Relaxed structures from a DFT study of Pd on Si's site in Si (Fd-3m)

They can include metastable forms, forms that only their symmetry keeps from distorting, and reference structures, such as a clean host or a free molecule. Many lattices were held, and may come from another functional. Learned potentials proposed many of the starting structures, and made any amorphous part.

A supercell with the defect (1 Pd and 215 Si atoms, charge -1, net moment 1 μB), relaxed in HSE06:
216
Lattice="16.3327 0 0 0 0 16.3327 0 -16.3327 0" pbc="T T T"
Si 0.678 -15.651 0.679
Si 6.128 -15.651 0.68
Si 11.566 -15.65 0.685
Si 3.4 -12.924 0.674
Si 8.849 -12.931 0.681
Si 14.289 -12.923 0.682
Si 0.677 -10.206 0.665
Si 6.123 -10.209 0.68
Si 11.57 -10.208 0.68
Si 3.398 -7.49 0.673
Si 8.845 -7.486 0.681
Si 14.29 -7.497 0.682
Si 0.678 -4.769 0.68
Si 6.119 -4.766 0.677
Si 11.566 -4.773 0.69
Si 3.401 -2.043 0.678
Si 8.826 -2.046 0.699
Si 14.289 -2.043 0.683
Si 4.766 -14.285 2.034
Si 10.211 -14.288 2.046
Si 15.651 -14.286 2.04
Si 2.042 -11.557 2.032
Si 7.487 -11.57 2.041
Si 12.931 -11.563 2.047
Si 15.653 -8.853 2.044
Si 4.762 -8.845 2.039
Si 10.209 -8.848 2.044
Si 2.039 -6.131 2.039
Si 7.484 -6.123 2.042
Si 12.931 -6.134 2.046
Si 4.761 -3.405 2.039
Si 10.206 -3.404 2.045
Si 15.652 -3.406 2.041
Si 2.041 -0.68 2.038
Si 7.485 -0.677 2.044
Si 12.929 -0.679 2.043
Si 8.849 -15.65 3.401
Si 14.292 -15.651 3.401
Si 3.407 -15.647 3.392
Si 0.682 -12.916 3.393
Si 6.126 -12.929 3.403
Si 11.574 -12.927 3.407
Si 3.402 -10.203 3.403
Si 8.848 -10.209 3.404
Si 14.293 -10.207 3.414
Si 0.679 -7.487 3.407
Si 6.124 -7.486 3.403
Si 11.572 -7.492 3.412
Si 3.399 -4.77 3.397
Si 8.849 -4.767 3.408
Si 14.292 -4.768 3.402
Si 0.681 -2.042 3.399
Si 6.139 -2.045 3.388
Si 11.57 -2.043 3.402
Si 2.047 -14.276 4.745
Si 4.799 -0.672 4.727
Si 7.494 -14.286 4.764
Si 12.932 -14.294 4.767
Si 4.766 -11.565 4.764
Si 10.214 -11.566 4.768
Si 15.654 -11.575 4.774
Si 2.04 -8.846 4.769
Si 7.488 -8.846 4.764
Si 12.937 -8.843 4.781
Si 4.762 -6.126 4.764
Si 10.213 -6.126 4.771
Si 15.657 -6.117 4.771
Si 2.046 -3.403 4.757
Si 7.487 -3.404 4.766
Si 12.933 -3.404 4.76
Si 10.205 -0.683 4.76
Si 15.657 -0.677 4.758
Si 11.564 -15.655 6.119
Si 0.7 -15.641 6.1
Si 6.133 -15.648 6.121
Si 14.304 -12.953 6.139
Si 3.405 -12.926 6.123
Si 8.853 -12.926 6.129
Si 0.682 -10.21 6.133
Si 6.126 -10.203 6.126
Si 11.579 -10.216 6.137
Si 3.398 -7.479 6.13
Si 8.853 -7.49 6.129
Si 14.294 -7.469 6.141
Si 6.128 -4.77 6.127
Si 11.574 -4.759 6.131
Si 0.675 -4.741 6.136
Si 3.465 -2.047 6.06
Si 8.85 -2.043 6.128
Si 14.29 -2.039 6.117
Si 2.148 -0.655 7.376
Si 4.78 -14.278 7.482
Si 10.214 -14.293 7.487
Si 15.65 -14.348 7.506
Si 2.034 -11.583 7.494
Si 7.496 -11.558 7.487
Si 12.94 -11.589 7.495
Si 4.757 -8.847 7.488
Si 10.224 -8.842 7.492
Si 15.654 -8.842 7.495
Si 2.038 -6.108 7.489
Si 7.488 -6.131 7.488
Si 12.951 -6.087 7.509
Si 4.77 -3.4 7.48
Si 10.209 -3.403 7.494
Si 15.685 -3.33 7.506
Si 7.489 -0.678 7.487
Si 12.922 -0.689 7.475
Si 0.766 -1.871 8.741
Si 3.424 -15.643 8.829
Si 6.134 -12.917 8.845
Si 3.395 -10.211 8.847
Si 6.119 -7.485 8.848
Si 8.848 -4.77 8.85
Si 6.128 -2.041 8.847
Si 14.351 -15.791 8.862
Si 8.849 -15.65 8.851
Si 0.681 -12.966 8.85
Si 11.6 -12.97 8.861
Si 8.864 -10.208 8.85
Si 14.297 -10.215 8.852
Si 0.676 -7.469 8.853
Si 11.583 -7.472 8.852
Si 3.383 -4.732 8.852
Si 14.305 -4.694 8.87
Si 11.571 -2.043 8.853
Si 12.98 -14.376 10.195
Si 2.024 -14.345 10.215
Si 7.486 -14.286 10.208
Si 4.756 -11.574 10.207
Si 10.227 -11.584 10.206
Si 15.654 -11.592 10.206
Si 7.484 -8.852 10.206
Si 2.034 -8.844 10.207
Si 12.937 -8.844 10.209
Si 4.752 -6.112 10.201
Si 10.204 -6.131 10.215
Si 15.65 -6.094 10.209
Si 7.486 -3.406 10.208
Si 2.007 -3.319 10.172
Pd 15.649 -0.872 10.236
Si 4.766 -0.677 10.204
Si 10.207 -0.682 10.212
Si 12.93 -3.357 10.257
Si 0.668 -15.771 11.525
Si 6.125 -15.65 11.568
Si 11.565 -15.66 11.584
Si 14.301 -12.974 11.56
Si 3.39 -12.95 11.557
Si 8.844 -12.922 11.571
Si 0.675 -10.216 11.563
Si 6.114 -10.205 11.566
Si 11.58 -10.216 11.568
Si 3.385 -7.468 11.564
Si 8.843 -7.496 11.571
Si 14.294 -7.472 11.566
Si 6.123 -4.766 11.568
Si 11.561 -4.762 11.57
Si 0.654 -4.693 11.554
Si 3.403 -2.035 11.569
Si 8.844 -2.043 11.571
Si 14.176 -1.941 11.685
Si 15.668 -14.363 12.89
Si 4.76 -14.292 12.927
Si 10.204 -14.287 12.929
Si 2.034 -11.585 12.921
Si 7.479 -11.561 12.93
Si 12.943 -11.592 12.917
Si 10.213 -8.854 12.928
Si 4.747 -8.839 12.922
Si 15.651 -8.844 12.921
Si 2.018 -6.084 12.908
Si 7.481 -6.133 12.928
Si 12.927 -6.119 12.931
Si 4.763 -3.402 12.924
Si 10.197 -3.408 12.938
Si 15.603 -3.357 12.931
Si 2.051 -0.682 12.941
Si 7.484 -0.68 12.93
Si 12.826 -0.684 13.037
Si 3.411 -15.653 14.299
Si 8.843 -15.652 14.293
Si 14.278 -15.656 14.297
Si 0.668 -12.961 14.267
Si 6.121 -12.929 14.287
Si 11.571 -12.931 14.29
Si 3.392 -10.212 14.28
Si 8.848 -10.208 14.291
Si 14.293 -10.216 14.278
Si 0.675 -7.47 14.276
Si 6.116 -7.489 14.289
Si 11.572 -7.489 14.289
Si 3.397 -4.757 14.286
Si 8.838 -4.771 14.291
Si 14.288 -4.763 14.297
Si 0.675 -2.041 14.29
Si 6.123 -2.043 14.289
Si 11.501 -2.053 14.359
Si 2.04 -14.292 15.647
Si 7.484 -14.288 15.65
Si 4.76 -11.564 15.645
Si 15.653 -11.581 15.637
Si 12.933 -8.856 15.645
Si 2.035 -8.84 15.636
Si 4.756 -6.124 15.647
Si 12.931 -14.287 15.658
Si 10.209 -11.57 15.652
Si 7.483 -8.847 15.65
Si 10.207 -6.128 15.65
Si 15.645 -6.13 15.656
Si 2.034 -3.402 15.651
Si 7.48 -3.405 15.652
Si 12.919 -3.409 15.664
Si 4.769 -0.683 15.656
Si 10.168 -0.678 15.692
Si 15.648 -0.681 15.653

A supercell with the defect (1 Pd and 215 Si atoms, charge -1, net moment 3 μB), relaxed in HSE06:
216
Lattice="16.3327 0 0 0 0 16.3327 0 -16.3327 0" pbc="T T T"
Si 0.68 -15.653 0.679
Si 6.127 -15.652 0.682
Si 11.57 -15.652 0.679
Si 3.401 -12.932 0.681
Si 8.848 -12.931 0.68
Si 14.291 -12.931 0.679
Si 0.681 -10.206 0.683
Si 6.125 -10.208 0.681
Si 11.57 -10.208 0.679
Si 3.402 -7.485 0.68
Si 8.848 -7.485 0.68
Si 14.292 -7.487 0.681
Si 0.68 -4.762 0.678
Si 6.125 -4.763 0.679
Si 11.571 -4.761 0.678
Si 3.402 -2.042 0.679
Si 8.846 -2.041 0.681
Si 14.292 -2.041 0.679
Si 4.763 -14.292 2.043
Si 10.209 -14.292 2.041
Si 15.651 -14.292 2.042
Si 2.041 -11.569 2.043
Si 7.486 -11.57 2.042
Si 12.93 -11.57 2.041
Si 4.763 -8.847 2.042
Si 10.209 -8.848 2.041
Si 15.652 -8.846 2.041
Si 2.041 -6.124 2.041
Si 7.485 -6.124 2.041
Si 12.931 -6.123 2.041
Si 4.763 -3.403 2.041
Si 10.209 -3.401 2.041
Si 15.653 -3.402 2.042
Si 2.041 -0.681 2.042
Si 7.487 -0.68 2.041
Si 12.931 -0.68 2.042
Si 3.401 -15.653 3.405
Si 8.845 -15.652 3.401
Si 14.292 -15.654 3.405
Si 0.68 -12.931 3.405
Si 6.124 -12.931 3.404
Si 11.57 -12.931 3.403
Si 3.402 -10.209 3.404
Si 8.847 -10.209 3.403
Si 14.291 -10.206 3.4
Si 0.681 -7.488 3.401
Si 6.124 -7.486 3.403
Si 11.57 -7.485 3.402
Si 3.402 -4.763 3.403
Si 8.848 -4.763 3.402
Si 14.291 -4.762 3.404
Si 0.68 -2.041 3.405
Si 6.127 -2.042 3.399
Si 11.571 -2.042 3.404
Si 2.036 -14.297 4.771
Si 7.485 -14.292 4.765
Si 12.93 -14.291 4.766
Si 4.761 -11.571 4.766
Si 10.208 -11.57 4.764
Si 15.65 -11.565 4.761
Si 2.041 -8.848 4.765
Si 7.485 -8.848 4.765
Si 12.931 -8.847 4.764
Si 4.763 -6.124 4.764
Si 10.209 -6.123 4.765
Si 15.653 -6.128 4.76
Si 2.041 -3.403 4.766
Si 7.486 -3.402 4.764
Si 12.935 -3.398 4.769
Si 4.768 -0.683 4.76
Si 10.205 -0.68 4.759
Si 15.652 -0.681 4.77
Si 0.677 -15.656 6.138
Si 6.122 -15.652 6.126
Si 11.565 -15.655 6.12
Si 3.4 -12.933 6.128
Si 8.846 -12.931 6.125
Si 14.295 -12.929 6.122
Si 0.681 -10.211 6.127
Si 6.124 -10.209 6.125
Si 11.569 -10.209 6.126
Si 3.402 -7.486 6.126
Si 8.847 -7.486 6.125
Si 14.291 -7.484 6.126
Si 0.677 -4.767 6.122
Si 6.124 -4.763 6.125
Si 11.571 -4.761 6.127
Si 3.404 -2.038 6.122
Si 8.849 -2.042 6.126
Si 14.293 -2.04 6.135
Si 4.756 -14.297 7.492
Si 10.209 -14.291 7.485
Si 15.636 -14.299 7.494
Si 2.036 -11.577 7.492
Si 7.485 -11.57 7.486
Si 12.931 -11.572 7.486
Si 4.762 -8.848 7.487
Si 10.208 -8.846 7.486
Si 15.652 -8.847 7.487
Si 2.041 -6.123 7.485
Si 7.487 -6.124 7.486
Si 12.933 -6.121 7.49
Si 4.761 -3.402 7.485
Si 10.213 -3.399 7.491
Si 15.664 -3.4 7.491
Si 2.035 -0.696 7.493
Si 7.485 -0.681 7.486
Si 12.933 -0.668 7.489
Si 8.848 -15.653 8.847
Si 6.123 -12.931 8.847
Si 3.401 -10.21 8.847
Si 8.844 -10.206 8.846
Si 14.292 -10.21 8.849
Si 0.68 -7.484 8.848
Si 6.127 -7.488 8.846
Si 11.569 -7.484 8.848
Si 8.849 -4.763 8.847
Si 14.292 -4.754 8.848
Si 6.123 -2.042 8.848
Si 11.58 -2.04 8.849
Si 3.389 -15.655 8.851
Si 14.288 -15.657 8.851
Si 0.677 -12.944 8.85
Si 11.564 -12.927 8.85
Si 3.406 -4.768 8.85
Si 0.676 -2.042 8.851
Si 2.034 -14.298 10.224
Si 7.484 -14.292 10.208
Si 12.934 -14.294 10.197
Si 4.767 -11.566 10.209
Si 10.204 -11.565 10.207
Si 15.652 -11.575 10.208
Si 2.04 -8.848 10.208
Si 7.487 -8.846 10.208
Si 12.93 -8.846 10.208
Si 4.768 -6.128 10.207
Si 10.206 -6.127 10.209
Si 15.652 -6.12 10.208
Si 2.037 -3.399 10.196
Si 7.486 -3.402 10.208
Si 12.938 -3.395 10.22
Si 4.758 -0.681 10.208
Si 10.212 -0.681 10.208
Pd 15.662 -0.669 10.208
Si 0.678 -15.657 11.57
Si 6.122 -15.654 11.568
Si 11.58 -15.655 11.567
Si 3.405 -12.927 11.565
Si 8.849 -12.932 11.568
Si 14.294 -12.94 11.569
Si 0.679 -10.211 11.569
Si 6.127 -10.206 11.568
Si 11.57 -10.209 11.57
Si 3.401 -7.484 11.569
Si 8.846 -7.487 11.569
Si 14.292 -7.484 11.568
Si 0.679 -4.753 11.568
Si 6.123 -4.762 11.569
Si 11.568 -4.765 11.563
Si 3.391 -2.039 11.567
Si 8.849 -2.041 11.568
Si 14.301 -2.031 11.559
Si 4.761 -14.291 12.929
Si 10.214 -14.296 12.926
Si 15.666 -14.295 12.927
Si 2.042 -11.572 12.929
Si 7.487 -11.57 12.929
Si 12.935 -11.574 12.926
Si 4.764 -8.847 12.93
Si 10.21 -8.846 12.929
Si 15.653 -8.847 12.929
Si 2.038 -6.12 12.927
Si 7.486 -6.123 12.929
Si 12.931 -6.121 12.929
Si 4.758 -3.398 12.925
Si 10.212 -3.402 12.928
Si 15.638 -3.394 12.921
Si 2.038 -0.668 12.928
Si 7.486 -0.68 12.929
Si 12.938 -0.693 12.923
Si 3.407 -15.656 14.295
Si 8.848 -15.652 14.29
Si 14.294 -15.653 14.281
Si 0.678 -12.926 14.295
Si 6.125 -12.932 14.29
Si 11.572 -12.932 14.289
Si 3.401 -10.208 14.29
Si 8.849 -10.208 14.29
Si 14.291 -10.209 14.29
Si 0.68 -7.485 14.291
Si 6.125 -7.484 14.29
Si 11.571 -7.484 14.289
Si 3.401 -4.761 14.289
Si 8.848 -4.762 14.289
Si 14.296 -4.765 14.292
Si 0.679 -2.04 14.281
Si 6.124 -2.042 14.289
Si 11.567 -2.037 14.292
Si 2.042 -14.292 15.649
Si 12.934 -14.296 15.647
Si 10.209 -6.123 15.65
Si 2.037 -3.399 15.647
Si 7.486 -3.402 15.65
Si 12.932 -3.401 15.647
Si 15.652 -0.68 15.647
Si 7.487 -14.292 15.651
Si 4.763 -11.57 15.652
Si 10.21 -11.57 15.651
Si 15.653 -11.565 15.656
Si 2.041 -8.846 15.652
Si 7.486 -8.847 15.651
Si 12.931 -8.847 15.651
Si 4.763 -6.123 15.651
Si 15.652 -6.127 15.654
Si 4.769 -0.68 15.656
Si 10.206 -0.681 15.654
